Relaxed structures: Pm-3m LuMg(110) on P63mc GaN(11-20)

3 cells of LuMg(110) on 2 of GaN(11-20), with [1-10] along [0001]; the film is strained by −0.9% and −1.2% in the plane and +0.5% along its normal. The learned potential PET-MAD placed the film on the substrate, for up to three pairs of terminations. DFT then relaxed up to 6 Å on each side of the interface, with the rest of the substrate held and the rest of the film rigid, and the same atoms of each slab alone.

The strained slab of Pm-3m LuMg(110) alone (15 Lu and 15 Mg atoms), relaxed in r2SCAN+rVV10:
30
Lattice="5.1828 0 0 0 11.0241 0 0 0 24" pbc="T T F"
Mg 1.746 1.103 6.526
Mg 1.746 4.778 6.526
Mg 1.746 8.453 6.526
Lu 4.337 2.94 6.912
Lu 4.337 6.615 6.912
Lu 4.337 10.29 6.912
Lu 1.747 2.94 9.247
Lu 1.747 6.615 9.247
Lu 1.747 10.29 9.247
Mg 4.338 1.103 9.464
Mg 4.338 4.778 9.464
Mg 4.338 8.452 9.464
Mg 1.749 1.103 12.005
Lu 4.34 2.94 12.005
Mg 1.749 4.778 12.005
Lu 4.34 6.615 12.005
Mg 1.749 8.452 12.005
Lu 4.34 10.29 12.005
Mg 4.338 1.102 14.537
Mg 4.338 4.776 14.537
Mg 4.338 8.451 14.537
Lu 1.745 2.939 14.68
Lu 1.745 6.614 14.68
Lu 1.745 10.288 14.68
Lu 4.331 2.941 17.064
Lu 4.331 6.615 17.064
Lu 4.331 10.29 17.064
Mg 1.736 1.102 17.308
Mg 1.736 4.777 17.308
Mg 1.736 8.452 17.308
